Relaxed surfaces of LuNiSi (Pnma)

Miller indices refer to the conventional cell with roughly a = 6.6 Å, b = 4.0 Å, c = 7.1 Å. A slab's termination, or an adsorbate's site, needn't be the most stable one. Unless it was free, the lattice is the bulk crystal's, which may come from another functional.

A (101) slab (12 Lu, 12 Ni and 12 Si atoms), relaxed in r2SCAN:
36
Lattice="4.0727 0 0 0 9.6892 0 0 0 27.8617" pbc="T T F"
Lu 3.055 1.804 7.7
Lu 1.018 6.6 7.669
Si 1.018 9.495 7.862
Ni 3.055 4.735 8.259
Si 1.018 3.717 8.489
Ni 3.055 8.671 8.514
Ni 1.018 1.568 9.61
Si 3.055 6.546 9.627
Ni 1.018 5.51 10.307
Si 3.055 0.672 10.41
Lu 3.055 3.575 10.618
Lu 1.018 8.376 10.554
Lu 1.018 1.463 12.444
Si 1.018 4.403 12.536
Lu 3.055 6.385 12.542
Ni 3.055 9.23 12.597
Ni 3.055 3.571 13.422
Si 1.018 8.335 13.448
Si 3.055 1.354 14.414
Ni 1.018 6.118 14.44
Ni 1.018 0.459 15.264
Lu 1.018 3.304 15.32
Si 3.055 5.286 15.326
Lu 3.055 8.226 15.418
Lu 1.018 6.114 17.244
Lu 3.055 1.313 17.307
Si 1.018 9.017 17.452
Ni 3.055 4.179 17.555
Si 1.018 3.144 18.235
Ni 3.055 8.121 18.251
Ni 1.018 1.018 19.348
Si 3.055 5.972 19.372
Ni 1.018 4.954 19.602
Si 3.055 0.194 19.999
Lu 3.055 3.089 20.193
Lu 1.018 7.886 20.161

A (201) slab (16 Lu, 16 Ni and 16 Si atoms), relaxed in r2SCAN:
48
Lattice="4.0727 0 0 0 15.5878 0 0 0 27.1426" pbc="T T F"
Si 1.018 1.635 7.787
Lu 3.055 3.638 8.203
Ni 3.055 0.736 8.328
Lu 3.055 11.093 8.476
Si 3.055 13.923 8.456
Ni 1.018 12.782 9.007
Lu 1.018 8.159 9.542
Si 1.018 5.188 9.559
Ni 3.055 6.251 9.626
Lu 1.018 15.326 9.92
Ni 1.018 2.833 9.976
Si 3.055 1.736 10.485
Si 1.018 10.928 10.507
Ni 3.055 9.973 11.149
Lu 3.055 12.859 11.266
Lu 3.055 4.446 11.545
Si 3.055 7.583 11.484
Ni 1.018 6.39 11.836
Ni 3.055 15.557 12.194
Lu 1.018 1.856 12.612
Si 1.018 14.45 12.691
Lu 1.018 9.071 12.899
Ni 1.018 12.026 12.955
Si 3.055 10.936 13.515
Si 1.018 4.652 13.627
Ni 3.055 3.562 14.188
Lu 3.055 6.517 14.244
Si 3.055 1.138 14.451
Lu 3.055 13.732 14.531
Ni 1.018 0.031 14.948
Ni 3.055 9.198 15.307
Lu 1.018 11.142 15.598
Si 1.018 8.004 15.659
Lu 1.018 2.729 15.877
Ni 1.018 5.614 15.994
Si 3.055 4.66 16.636
Si 1.018 13.852 16.657
Lu 3.055 0.262 17.223
Ni 3.055 12.755 17.167
Ni 1.018 9.337 17.516
Lu 3.055 7.428 17.601
Si 3.055 10.399 17.583
Ni 3.055 2.806 18.136
Si 1.018 1.665 18.686
Lu 1.018 4.495 18.666
Ni 1.018 14.852 18.814
Lu 1.018 11.95 18.94
Si 3.055 13.952 19.356
